Relaxed structures from a DFT study of the etch step *NH2 + *NH → *N + NH3(g) (NH3 forming from NH2 and a neighbouring NH; once the site has reacted with 3 HF) on bare β-Si3N4(0001)

They can include metastable forms and reference structures, such as a clean host or a free molecule. Learned potentials proposed many of the starting structures, and made any amorphous part.

A slab (H18N60Si45), relaxed in r2SCAN+rVV10 with the first 60 atoms held:
123
Lattice="13.1581 0 0 -6.5791 11.3953 0 0 0 20" pbc="T T F"
H 10.907 0.976 6
H 6.859 1.361 6
H 1.971 1.461 6
H 4.328 4.775 6
H 0.28 5.159 6
H 8.55 5.26 6
H -2.251 8.573 6
H 6.859 8.958 6
H 1.971 9.058 6
H 4.546 1.866 6.36
H -0.657 2.727 6.36
H 9.269 3.005 6.359
H -2.033 5.664 6.36
H 5.922 6.525 6.36
H 2.689 6.803 6.359
H 4.546 9.463 6.36
H -0.657 10.323 6.36
H -3.89 10.602 6.359
N 8.772 0 7.197
Si 10.487 0.212 7.197
Si 7.731 1.379 7.197
Si 1.52 2.207 7.197
N -0.203 2.392 7.197
N 4.609 2.426 7.197
N 8.752 2.779 7.197
N 2.193 3.798 7.197
Si 3.908 4.011 7.197
Si 1.152 5.177 7.197
Si 8.099 6.006 7.197
N -1.97 6.225 7.197
N 6.376 6.191 7.197
N 2.173 6.577 7.197
N -4.386 7.597 7.197
Si -2.672 7.809 7.197
Si 7.731 8.975 7.197
Si 1.52 9.804 7.197
N -0.203 9.989 7.197
N 4.609 10.023 7.197
N -4.406 10.375 7.197
N 4.386 0 8.649
N 10.985 1.02 8.649
N 1.97 1.372 8.649
N 6.783 1.406 8.649
Si 5.059 1.591 8.649
Si -1.152 2.42 8.649
Si 9.251 3.586 8.649
N -2.193 3.799 8.649
N 4.406 4.818 8.649
N 0.203 5.205 8.649
N 8.549 5.171 8.649
Si -1.52 5.389 8.649
Si 5.427 6.218 8.649
Si 2.672 7.384 8.649
N 4.386 7.597 8.649
N -2.173 8.617 8.649
N 1.97 8.969 8.649
N 6.782 9.003 8.649
Si 5.059 9.188 8.649
Si -1.152 10.017 8.649
Si -3.908 11.183 8.649
N 8.772 0 10.116
Si 10.502 0.184 10.073
Si 7.748 1.406 10.073
Si 1.487 2.208 10.073
N -0.235 2.356 10.114
N 4.656 2.417 10.114
N 8.737 2.824 10.114
N 2.193 3.798 10.117
Si 3.923 3.982 10.073
Si 1.169 5.205 10.073
Si 8.066 6.006 10.073
N -1.923 6.216 10.114
N 6.344 6.154 10.114
N 2.158 6.622 10.114
N -4.386 7.597 10.117
Si -2.656 7.781 10.073
Si 7.748 9.003 10.073
Si 1.487 9.805 10.073
N -0.235 9.953 10.114
N 4.656 10.014 10.114
N -4.421 10.421 10.114
N 10.898 1.029 11.547
N 6.818 1.326 11.547
N 2.021 1.443 11.547
N 4.318 4.827 11.547
N 0.239 5.125 11.547
N 8.6 5.242 11.547
N -2.261 8.626 11.547
N 6.819 8.923 11.547
N 2.021 9.04 11.547
N 4.386 0 11.588
Si 5.085 1.577 11.636
Si -1.176 2.405 11.636
Si 9.25 3.615 11.636
N -2.193 3.798 11.588
Si -1.495 5.375 11.636
Si 5.403 6.203 11.636
Si 2.671 7.413 11.636
N 4.386 7.597 11.588
Si 5.084 9.174 11.636
Si -1.176 10.002 11.636
Si -3.908 11.212 11.636
Si 7.958 1.469 12.795
Si 1.328 2.359 12.795
Si 3.872 3.769 12.794
Si 1.379 5.267 12.794
Si 7.907 6.158 12.794
Si -2.707 7.567 12.794
Si -5.199 9.065 12.794
Si 1.328 9.956 12.795
Si 3.872 11.366 12.794
N -0.252 2.376 13.04
N 4.647 2.393 13.04
N 8.762 2.828 13.04
N -1.932 6.191 13.04
N 6.328 6.174 13.04
N 2.183 6.627 13.04
N -0.251 9.973 13.04
N 4.647 9.99 13.04
N -4.396 10.425 13.04
N 8.772 0 13.259
N 2.193 3.798 13.259
N -4.386 7.597 13.259

A slab (FH19N60Si45), relaxed in r2SCAN+rVV10 with the first 60 atoms held:
125
Lattice="13.1581 0 0 -6.5791 11.3953 0 0 0 20" pbc="T T F"
H 10.907 0.976 6
H 6.859 1.361 6
H 1.971 1.461 6
H 4.328 4.775 6
H 0.28 5.159 6
H 8.55 5.26 6
H -2.251 8.573 6
H 6.859 8.958 6
H 1.971 9.058 6
H 4.546 1.866 6.36
H -0.657 2.727 6.36
H 9.269 3.005 6.359
H -2.033 5.664 6.36
H 5.922 6.525 6.36
H 2.689 6.803 6.359
H 4.546 9.463 6.36
H -0.657 10.323 6.36
H -3.89 10.602 6.359
N 8.772 0 7.197
Si 10.487 0.212 7.197
Si 7.731 1.379 7.197
Si 1.52 2.207 7.197
N -0.203 2.392 7.197
N 4.609 2.426 7.197
N 8.752 2.779 7.197
N 2.193 3.798 7.197
Si 3.908 4.011 7.197
Si 1.152 5.177 7.197
Si 8.099 6.006 7.197
N -1.97 6.225 7.197
N 6.376 6.191 7.197
N 2.173 6.577 7.197
N -4.386 7.597 7.197
Si -2.672 7.809 7.197
Si 7.731 8.975 7.197
Si 1.52 9.804 7.197
N -0.203 9.989 7.197
N 4.609 10.023 7.197
N -4.406 10.375 7.197
N 4.386 0 8.649
N 10.985 1.02 8.649
N 1.97 1.372 8.649
N 6.783 1.406 8.649
Si 5.059 1.591 8.649
Si -1.152 2.42 8.649
Si 9.251 3.586 8.649
N -2.193 3.799 8.649
N 4.406 4.818 8.649
N 0.203 5.205 8.649
N 8.549 5.171 8.649
Si -1.52 5.389 8.649
Si 5.427 6.218 8.649
Si 2.672 7.384 8.649
N 4.386 7.597 8.649
N -2.173 8.617 8.649
N 1.97 8.969 8.649
N 6.782 9.003 8.649
Si 5.059 9.188 8.649
Si -1.152 10.017 8.649
Si -3.908 11.183 8.649
Si 10.501 0.184 10.073
Si 7.751 1.395 10.068
Si 1.485 2.208 10.073
N -0.235 2.358 10.113
N 4.65 2.413 10.112
N 8.734 2.82 10.109
N 2.193 3.796 10.12
Si 3.923 3.983 10.073
Si 1.169 5.205 10.073
Si 8.064 6.007 10.071
N -1.922 6.217 10.113
N 6.344 6.157 10.114
N 2.16 6.618 10.109
N -4.385 7.598 10.117
Si -2.658 7.776 10.067
Si 7.746 9.002 10.073
Si 1.502 9.79 10.115
N -0.228 9.955 10.113
N 4.651 10.012 10.111
N -4.414 10.416 10.114
N 2.197 11.386 10.117
N 10.895 1.036 11.539
N 6.816 1.318 11.537
N 2.012 1.431 11.545
N 4.332 4.813 11.547
N 0.234 5.116 11.543
N 8.601 5.246 11.542
N -2.249 8.627 11.542
N 6.817 8.928 11.546
N 4.385 0.004 11.611
Si 5.093 1.59 11.632
Si -1.182 2.405 11.632
Si 9.245 3.616 11.631
N 10.961 3.8 11.584
Si -1.495 5.371 11.633
Si 5.396 6.205 11.636
Si 2.668 7.402 11.638
N 4.384 7.6 11.581
N 1.953 9.005 11.598
Si 5.078 9.179 11.635
Si -1.188 10.016 11.571
Si -3.915 11.208 11.636
Si 7.987 1.46 12.76
Si 1.319 2.336 12.799
Si 3.87 3.762 12.797
Si 1.379 5.226 12.791
Si 7.901 6.15 12.792
Si -2.72 7.558 12.778
Si -5.207 9.061 12.795
Si 3.859 11.381 12.794
N -0.26 2.372 13.039
N 4.654 2.387 13.044
N 8.74 2.845 13.03
N -1.931 6.194 13.035
N 6.323 6.179 13.04
N 2.244 6.542 13.015
N -0.212 9.97 12.988
N 4.651 10.01 13.025
N -4.382 10.411 13.044
Si 1.479 9.785 13.061
N 8.77 0.015 13.233
N 2.192 3.761 13.264
N 8.767 7.592 13.254
H -0.666 10.407 13.784
F 1.89 9.033 14.376

A slab (F2H20N60Si45), relaxed in r2SCAN+rVV10 with the first 60 atoms held:
127
Lattice="13.1581 0 0 -6.5791 11.3953 0 0 0 20" pbc="T T F"
H 10.907 0.976 6
H 6.859 1.361 6
H 1.971 1.461 6
H 4.328 4.775 6
H 0.28 5.159 6
H 8.55 5.26 6
H -2.251 8.573 6
H 6.859 8.958 6
H 1.971 9.058 6
H 4.546 1.866 6.36
H -0.657 2.727 6.36
H 9.269 3.005 6.359
H -2.033 5.664 6.36
H 5.922 6.525 6.36
H 2.689 6.803 6.359
H 4.546 9.463 6.36
H -0.657 10.323 6.36
H -3.89 10.602 6.359
N 8.772 0 7.197
Si 10.487 0.212 7.197
Si 7.731 1.379 7.197
Si 1.52 2.207 7.197
N -0.203 2.392 7.197
N 4.609 2.426 7.197
N 8.752 2.779 7.197
N 2.193 3.798 7.197
Si 3.908 4.011 7.197
Si 1.152 5.177 7.197
Si 8.099 6.006 7.197
N -1.97 6.225 7.197
N 6.376 6.191 7.197
N 2.173 6.577 7.197
N -4.386 7.597 7.197
Si -2.672 7.809 7.197
Si 7.731 8.975 7.197
Si 1.52 9.804 7.197
N -0.203 9.989 7.197
N 4.609 10.023 7.197
N -4.406 10.375 7.197
N 4.386 0 8.649
N 10.985 1.02 8.649
N 1.97 1.372 8.649
N 6.783 1.406 8.649
Si 5.059 1.591 8.649
Si -1.152 2.42 8.649
Si 9.251 3.586 8.649
N -2.193 3.799 8.649
N 4.406 4.818 8.649
N 0.203 5.205 8.649
N 8.549 5.171 8.649
Si -1.52 5.389 8.649
Si 5.427 6.218 8.649
Si 2.672 7.384 8.649
N 4.386 7.597 8.649
N -2.173 8.617 8.649
N 1.97 8.969 8.649
N 6.782 9.003 8.649
Si 5.059 9.188 8.649
Si -1.152 10.017 8.649
Si -3.908 11.183 8.649
Si 10.508 0.183 10.07
Si 7.752 1.393 10.068
Si 1.491 2.213 10.069
N -0.227 2.358 10.106
N 4.657 2.419 10.113
N 8.728 2.816 10.112
N 2.196 3.799 10.114
Si 3.921 3.99 10.073
Si 1.16 5.199 10.074
Si 8.074 6.02 10.068
N -1.926 6.215 10.104
N 6.348 6.161 10.107
N 2.154 6.616 10.106
N -4.382 7.614 10.121
Si -2.645 7.778 10.111
Si 7.744 9.007 10.08
Si 1.509 9.793 10.104
N -0.219 9.981 10.113
N 4.643 10.007 10.111
N -4.412 10.423 10.118
N 2.201 11.386 10.127
N 10.915 1.046 11.526
N 2.026 1.448 11.543
N 4.325 4.821 11.545
N 0.223 5.1 11.533
N 8.605 5.25 11.525
Si -1.241 10.015 11.508
N 4.386 0.017 11.632
N 6.815 1.29 11.556
Si 5.087 1.61 11.632
Si -1.171 2.428 11.62
Si 9.254 3.64 11.621
N 10.963 3.8 11.564
Si -1.522 5.392 11.642
Si 5.416 6.199 11.637
Si 2.672 7.374 11.632
N 4.383 7.588 11.584
N -2.199 8.61 11.581
N 6.806 8.947 11.555
N 1.948 8.993 11.59
Si 5.072 9.166 11.63
Si -3.934 11.214 11.645
Si 10.463 0.034 12.791
Si 7.993 1.512 12.756
Si 1.318 2.339 12.799
Si 3.86 3.776 12.797
Si 1.345 5.229 12.792
Si 7.933 6.183 12.775
Si -5.186 9.046 12.799
N -0.263 2.359 13.036
N 4.663 2.408 13.046
N 8.76 2.879 13.035
N -1.909 6.209 13.015
N 6.349 6.16 13.024
N 2.215 6.547 13.015
Si -2.602 7.671 13.04
Si 1.642 9.822 13.039
N -0.184 10.003 13.046
N 4.532 9.981 13.008
N -4.434 10.442 13.038
N 8.782 0.063 13.237
N -4.38 7.598 13.236
N 2.183 3.77 13.264
H -0.54 9.216 13.609
H -0.5 10.809 13.592
F -2.126 8.605 14.262
F 1.865 9.036 14.373

A slab (F3H21N60Si45), relaxed in r2SCAN+rVV10 with the first 60 atoms held:
129
Lattice="13.1581 0 0 -6.5791 11.3953 0 0 0 20" pbc="T T F"
H 10.907 0.976 6
H 6.859 1.361 6
H 1.971 1.461 6
H 4.328 4.775 6
H 0.28 5.159 6
H 8.55 5.26 6
H -2.251 8.573 6
H 6.859 8.958 6
H 1.971 9.058 6
H 4.546 1.866 6.36
H -0.657 2.727 6.36
H 9.269 3.005 6.359
H -2.033 5.664 6.36
H 5.922 6.525 6.36
H 2.689 6.803 6.359
H 4.546 9.463 6.36
H -0.657 10.323 6.36
H -3.89 10.602 6.359
N 8.772 0 7.197
Si 10.487 0.212 7.197
Si 7.731 1.379 7.197
Si 1.52 2.207 7.197
N -0.203 2.392 7.197
N 4.609 2.426 7.197
N 8.752 2.779 7.197
N 2.193 3.798 7.197
Si 3.908 4.011 7.197
Si 1.152 5.177 7.197
Si 8.099 6.006 7.197
N -1.97 6.225 7.197
N 6.376 6.191 7.197
N 2.173 6.577 7.197
N -4.386 7.597 7.197
Si -2.672 7.809 7.197
Si 7.731 8.975 7.197
Si 1.52 9.804 7.197
N -0.203 9.989 7.197
N 4.609 10.023 7.197
N -4.406 10.375 7.197
N 4.386 0 8.649
N 10.985 1.02 8.649
N 1.97 1.372 8.649
N 6.783 1.406 8.649
Si 5.059 1.591 8.649
Si -1.152 2.42 8.649
Si 9.251 3.586 8.649
N -2.193 3.799 8.649
N 4.406 4.818 8.649
N 0.203 5.205 8.649
N 8.549 5.171 8.649
Si -1.52 5.389 8.649
Si 5.427 6.218 8.649
Si 2.672 7.384 8.649
N 4.386 7.597 8.649
N -2.173 8.617 8.649
N 1.97 8.969 8.649
N 6.782 9.003 8.649
Si 5.059 9.188 8.649
Si -1.152 10.017 8.649
Si -3.908 11.183 8.649
Si 10.53 0.201 10.114
Si 7.76 1.39 10.065
Si 1.504 2.205 10.072
N -0.211 2.377 10.092
N 4.656 2.412 10.115
N 8.743 2.812 10.113
N 2.202 3.789 10.122
Si 3.926 3.984 10.072
Si 1.157 5.177 10.068
Si 8.079 6.036 10.062
N -1.936 6.228 10.099
N 6.354 6.166 10.103
N 2.171 6.57 10.076
N -4.404 7.639 10.145
Si -2.651 7.8 10.12
Si 7.715 9.032 10.1
Si 1.509 9.782 10.109
N -0.209 9.986 10.099
N 4.635 10.012 10.095
N -4.418 10.43 10.124
N 2.218 11.389 10.213
N 6.815 1.306 11.536
N 2.063 1.439 11.538
N 4.35 4.811 11.539
N 0.226 5.119 11.528
N 8.609 5.264 11.516
N 1.993 8.917 11.511
N 11.02 1.047 11.568
Si 5.082 1.593 11.636
Si -1.13 2.485 11.605
Si 9.265 3.664 11.607
N -2.19 3.826 11.559
Si -1.519 5.425 11.643
Si 5.437 6.181 11.632
Si 2.669 7.306 11.586
N 4.382 7.548 11.582
N -2.201 8.63 11.575
N 6.733 9.015 11.599
Si 4.972 9.142 11.582
Si -1.16 9.999 11.561
Si -3.898 11.2 11.651
N -2.159 11.392 11.653
Si 7.94 1.58 12.738
Si 1.384 2.352 12.792
Si 3.907 3.78 12.806
Si 1.354 5.21 12.791
Si 7.948 6.197 12.771
Si -5.199 9.059 12.805
N 4.078 9.995 12.821
Si 10.653 0.269 13.016
N -0.19 2.492 12.993
N 8.759 2.909 13.026
N -1.914 6.238 13.016
N 6.363 6.155 13.025
N 2.225 6.533 13.004
Si -2.587 7.715 13.046
Si 2.268 9.774 12.957
N -0.02 9.898 12.95
N -4.448 10.455 13.04
N 4.706 2.41 13.054
N -4.383 7.617 13.228
N 2.238 3.778 13.271
H -0.064 8.934 13.287
N 8.804 0.178 13.409
H -0.428 10.424 13.725
F -2.152 8.648 14.264
H 8.749 0.205 14.433
F 11.219 0.841 14.359
F 2.055 9.094 14.37

A slab (F3H21N60Si45), relaxed in r2SCAN+rVV10 with the first 60 atoms held:
129
Lattice="13.1581 0 0 -6.5791 11.3953 0 0 0 20" pbc="T T F"
H 10.907 0.976 6
H 6.859 1.361 6
H 1.971 1.461 6
H 4.328 4.775 6
H 0.28 5.159 6
H 8.55 5.26 6
H -2.251 8.573 6
H 6.859 8.958 6
H 1.971 9.058 6
H 4.546 1.866 6.36
H -0.657 2.727 6.36
H 9.269 3.005 6.359
H -2.033 5.664 6.36
H 5.922 6.525 6.36
H 2.689 6.803 6.359
H 4.546 9.463 6.36
H -0.657 10.323 6.36
H -3.89 10.602 6.359
N 8.772 0 7.197
Si 10.487 0.212 7.197
Si 7.731 1.379 7.197
Si 1.52 2.207 7.197
N -0.203 2.392 7.197
N 4.609 2.426 7.197
N 8.752 2.779 7.197
N 2.193 3.798 7.197
Si 3.908 4.011 7.197
Si 1.152 5.177 7.197
Si 8.099 6.006 7.197
N -1.97 6.225 7.197
N 6.376 6.191 7.197
N 2.173 6.577 7.197
N -4.386 7.597 7.197
Si -2.672 7.809 7.197
Si 7.731 8.975 7.197
Si 1.52 9.804 7.197
N -0.203 9.989 7.197
N 4.609 10.023 7.197
N -4.406 10.375 7.197
N 4.386 0 8.649
N 10.985 1.02 8.649
N 1.97 1.372 8.649
N 6.783 1.406 8.649
Si 5.059 1.591 8.649
Si -1.152 2.42 8.649
Si 9.251 3.586 8.649
N -2.193 3.799 8.649
N 4.406 4.818 8.649
N 0.203 5.205 8.649
N 8.549 5.171 8.649
Si -1.52 5.389 8.649
Si 5.427 6.218 8.649
Si 2.672 7.384 8.649
N 4.386 7.597 8.649
N -2.173 8.617 8.649
N 1.97 8.969 8.649
N 6.782 9.003 8.649
Si 5.059 9.188 8.649
Si -1.152 10.017 8.649
Si -3.908 11.183 8.649
Si 10.504 0.186 10.069
Si 7.783 1.403 10.062
Si 1.488 2.209 10.07
N -0.224 2.358 10.102
N 4.622 2.416 10.102
N 8.74 2.817 10.111
N 2.188 3.799 10.121
Si 3.905 4.001 10.07
Si 1.156 5.203 10.076
Si 8.08 6.01 10.074
N -1.931 6.212 10.102
N 6.351 6.156 10.106
N 2.158 6.613 10.103
N -4.381 7.607 10.12
Si -2.648 7.771 10.109
Si 7.743 8.995 10.078
Si 1.508 9.785 10.11
N -0.222 10.009 10.126
N 4.635 10.008 10.106
N -4.416 10.416 10.113
N 2.182 11.384 10.141
N 10.919 1.049 11.508
N 2.02 1.437 11.544
N 4.321 4.835 11.535
N 0.212 5.114 11.525
N 8.613 5.227 11.521
N 6.806 8.928 11.547
Si -1.245 9.988 11.523
Si 4.941 1.598 11.629
N 6.787 1.574 11.586
Si -1.167 2.418 11.617
H 6.817 2.61 11.617
N -2.183 3.792 11.562
Si -1.529 5.385 11.638
Si 5.419 6.208 11.634
Si 2.676 7.374 11.631
N 4.385 7.593 11.584
N -2.199 8.591 11.585
N 1.943 8.984 11.589
Si 5.075 9.172 11.631
Si -3.961 11.192 11.646
N -2.206 11.383 11.629
Si 9.275 3.607 11.653
Si 10.452 0.028 12.759
Si 1.311 2.338 12.804
Si 3.798 3.824 12.791
Si 1.304 5.252 12.803
Si 7.94 6.145 12.781
Si -5.193 9.015 12.797
N -0.269 2.342 13.035
N 4.527 2.417 13.011
N 8.715 2.89 13.032
N 6.353 6.143 13.018
N -1.902 6.195 13.02
N 2.223 6.539 13.011
Si -2.602 7.653 13.05
Si 1.645 9.823 13.041
N -0.184 10.029 13.046
N 4.563 9.997 13.001
N -4.443 10.414 13.035
Si 7.879 1.524 13.139
N 8.796 0.045 13.173
N 8.778 7.571 13.237
N 2.134 3.793 13.27
H -0.554 9.269 13.638
H -0.45 10.862 13.586
F 6.81 1.269 14.289
F -2.125 8.596 14.261
F 1.853 9.014 14.364

A slab (F3H21N60Si45), relaxed in r2SCAN+rVV10 with the first 60 atoms held:
129
Lattice="13.1581 0 0 -6.5791 11.3953 0 0 0 20" pbc="T T F"
H 10.907 0.976 6
H 6.859 1.361 6
H 1.971 1.461 6
H 4.328 4.775 6
H 0.28 5.159 6
H 8.55 5.26 6
H -2.251 8.573 6
H 6.859 8.958 6
H 1.971 9.058 6
H 4.546 1.866 6.36
H -0.657 2.727 6.36
H 9.269 3.005 6.359
H -2.033 5.664 6.36
H 5.922 6.525 6.36
H 2.689 6.803 6.359
H 4.546 9.463 6.36
H -0.657 10.323 6.36
H -3.89 10.602 6.359
N 8.772 0 7.197
Si 10.487 0.212 7.197
Si 7.731 1.379 7.197
Si 1.52 2.207 7.197
N -0.203 2.392 7.197
N 4.609 2.426 7.197
N 8.752 2.779 7.197
N 2.193 3.798 7.197
Si 3.908 4.011 7.197
Si 1.152 5.177 7.197
Si 8.099 6.006 7.197
N -1.97 6.225 7.197
N 6.376 6.191 7.197
N 2.173 6.577 7.197
N -4.386 7.597 7.197
Si -2.672 7.809 7.197
Si 7.731 8.975 7.197
Si 1.52 9.804 7.197
N -0.203 9.989 7.197
N 4.609 10.023 7.197
N -4.406 10.375 7.197
N 4.386 0 8.649
N 10.985 1.02 8.649
N 1.97 1.372 8.649
N 6.783 1.406 8.649
Si 5.059 1.591 8.649
Si -1.152 2.42 8.649
Si 9.251 3.586 8.649
N -2.193 3.799 8.649
N 4.406 4.818 8.649
N 0.203 5.205 8.649
N 8.549 5.171 8.649
Si -1.52 5.389 8.649
Si 5.427 6.218 8.649
Si 2.672 7.384 8.649
N 4.386 7.597 8.649
N -2.173 8.617 8.649
N 1.97 8.969 8.649
N 6.782 9.003 8.649
Si 5.059 9.188 8.649
Si -1.152 10.017 8.649
Si -3.908 11.183 8.649
Si 10.499 0.189 10.066
Si 7.749 1.406 10.108
Si 1.478 2.222 10.061
N -0.228 2.371 10.102
N 4.628 2.408 10.105
N 8.733 2.815 10.104
N 2.191 3.799 10.12
Si 3.909 4 10.071
Si 1.154 5.204 10.076
Si 8.081 6.004 10.076
N -1.927 6.216 10.104
N 6.353 6.164 10.104
N 2.159 6.609 10.101
N -4.376 7.608 10.123
Si -2.644 7.771 10.108
Si 7.737 8.979 10.077
Si 1.526 9.804 10.105
N -0.228 10 10.123
N 4.64 10.009 10.103
N -4.409 10.413 10.112
N 2.195 11.389 10.114
N 10.932 1.046 11.503
N 1.986 1.441 11.541
N 4.327 4.832 11.534
N 0.209 5.11 11.525
N 8.618 5.236 11.523
N 6.806 8.939 11.545
Si -1.18 9.95 11.542
N 6.805 1.323 11.567
Si 5.141 1.709 11.621
Si -1.187 2.429 11.616
Si 9.235 3.588 11.649
N 10.951 3.797 11.566
Si -1.539 5.379 11.641
Si 5.422 6.21 11.633
Si 2.679 7.374 11.623
N 4.387 7.594 11.58
N -2.196 8.603 11.586
N 1.954 8.982 11.575
Si 5.065 9.178 11.627
Si -4.067 11.202 11.627
N 4.367 0.012 11.824
Si 10.447 0.046 12.765
Si 1.291 2.359 12.803
Si 3.806 3.824 12.792
Si 1.304 5.254 12.799
Si 7.938 6.135 12.784
Si 7.955 9.002 12.802
H 4.296 0.05 12.854
Si 7.805 1.517 13.026
N -0.286 2.365 13.04
N 4.543 2.417 13.006
N 8.693 2.866 13.025
N -1.884 6.21 13.021
N 6.351 6.167 13.021
N 2.228 6.538 13.004
Si 1.707 9.829 13.035
N 4.556 10.005 12.994
N -4.456 10.413 13.033
Si -2.603 7.655 13.053
N -0.145 9.991 13.062
N 8.805 0.056 13.175
N 8.779 7.57 13.238
N 2.139 3.794 13.267
H -0.348 10.832 13.619
H -0.485 9.223 13.659
F 6.768 1.222 14.222
F -2.146 8.621 14.256
F 1.9 9.002 14.352

A slab (F3H18N59Si45), relaxed in r2SCAN+rVV10 with the first 60 atoms held:
125
Lattice="13.1581 0 0 -6.5791 11.3953 0 0 0 20" pbc="T T F"
H 10.907 0.976 6
H 6.859 1.361 6
H 1.971 1.461 6
H 4.328 4.775 6
H 0.28 5.159 6
H 8.55 5.26 6
H -2.251 8.573 6
H 6.859 8.958 6
H 1.971 9.058 6
H 4.546 1.866 6.36
H -0.657 2.727 6.36
H 9.269 3.005 6.359
H -2.033 5.664 6.36
H 5.922 6.525 6.36
H 2.689 6.803 6.359
H 4.546 9.463 6.36
H -0.657 10.323 6.36
H -3.89 10.602 6.359
N 8.772 0 7.197
Si 10.487 0.212 7.197
Si 7.731 1.379 7.197
Si 1.52 2.207 7.197
N -0.203 2.392 7.197
N 4.609 2.426 7.197
N 8.752 2.779 7.197
N 2.193 3.798 7.197
Si 3.908 4.011 7.197
Si 1.152 5.177 7.197
Si 8.099 6.006 7.197
N -1.97 6.225 7.197
N 6.376 6.191 7.197
N 2.173 6.577 7.197
N -4.386 7.597 7.197
Si -2.672 7.809 7.197
Si 7.731 8.975 7.197
Si 1.52 9.804 7.197
N -0.203 9.989 7.197
N 4.609 10.023 7.197
N -4.406 10.375 7.197
N 4.386 0 8.649
N 10.985 1.02 8.649
N 1.97 1.372 8.649
N 6.783 1.406 8.649
Si 5.059 1.591 8.649
Si -1.152 2.42 8.649
Si 9.251 3.586 8.649
N -2.193 3.799 8.649
N 4.406 4.818 8.649
N 0.203 5.205 8.649
N 8.549 5.171 8.649
Si -1.52 5.389 8.649
Si 5.427 6.218 8.649
Si 2.672 7.384 8.649
N 4.386 7.597 8.649
N -2.173 8.617 8.649
N 1.97 8.969 8.649
N 6.782 9.003 8.649
Si 5.059 9.188 8.649
Si -1.152 10.017 8.649
Si -3.908 11.183 8.649
Si 10.516 0.197 10.059
Si 7.722 1.408 10.127
Si 1.511 2.227 10.064
N -0.19 2.411 10.072
N 4.615 2.417 10.094
N 8.743 2.799 10.089
N 2.206 3.811 10.136
Si 3.927 4.008 10.082
Si 1.157 5.197 10.078
Si 8.059 5.954 10.112
N -1.952 6.211 10.097
N 6.34 6.173 10.12
N 2.165 6.599 10.09
Si -2.679 7.753 10.097
Si 7.702 9.005 10.112
N -0.215 10.006 10.113
N 4.616 10.014 10.072
N -4.411 10.407 10.127
N 8.777 0.001 10.2
N 8.738 7.583 10.19
Si 1.538 9.782 10.16
Si -1.404 10.034 11.316
N 11.033 1.078 11.408
N 1.995 1.441 11.539
N 4.341 4.866 11.543
N 0.206 5.146 11.525
N 6.752 1.431 11.579
Si 5.043 1.658 11.631
Si -1.11 2.449 11.578
Si 9.341 3.492 11.597
N -2.155 3.813 11.563
N 8.563 5.102 11.6
Si -1.532 5.412 11.644
Si 2.649 7.345 11.613
N 4.363 7.657 11.639
N -2.213 8.61 11.558
N 1.92 8.94 11.621
N 6.729 9.037 11.599
Si 4.966 9.279 11.622
N 4.358 0.027 11.659
Si 5.409 6.261 11.653
Si -3.995 11.218 11.672
Si 10.001 0.609 12.673
Si 1.324 2.347 12.817
N 9.111 2.263 12.81
Si 3.792 3.854 12.798
Si 1.293 5.24 12.816
Si 7.964 6.181 12.791
Si -5.221 9.047 12.825
N 4.102 10.269 12.796
N -0.258 2.397 13.025
N 4.472 2.423 12.992
N -1.94 6.234 13.006
N 6.375 6.245 13.018
N 2.274 6.482 12.996
Si 7.658 1.394 13.054
Si -2.574 7.722 13.075
Si 2.464 9.747 13.071
N -4.464 10.442 13.061
N -4.364 7.616 13.233
N 2.131 3.796 13.287
N 1.919 11.329 13.274
F -2.067 8.716 14.197
F 6.794 1.779 14.305
F 2.173 8.878 14.344
